Relaxed crystal structures

GdUTe4 (Imm2), relaxed in r2SCAN:
{"group": "Imm2", "cell": {"a": 4.29, "b": 6.13, "c": 14.404}, "sites": [["Gd", "2a", 0, 0, 0], ["U", "2a", 0, 0, 0.2788], ["Te", "2b", 0, 0.5, 0.3474], ["Te", "2b", 0, 0.5, 0.934], ["Te", "4d", 0, 0.2522, 0.6432]]}
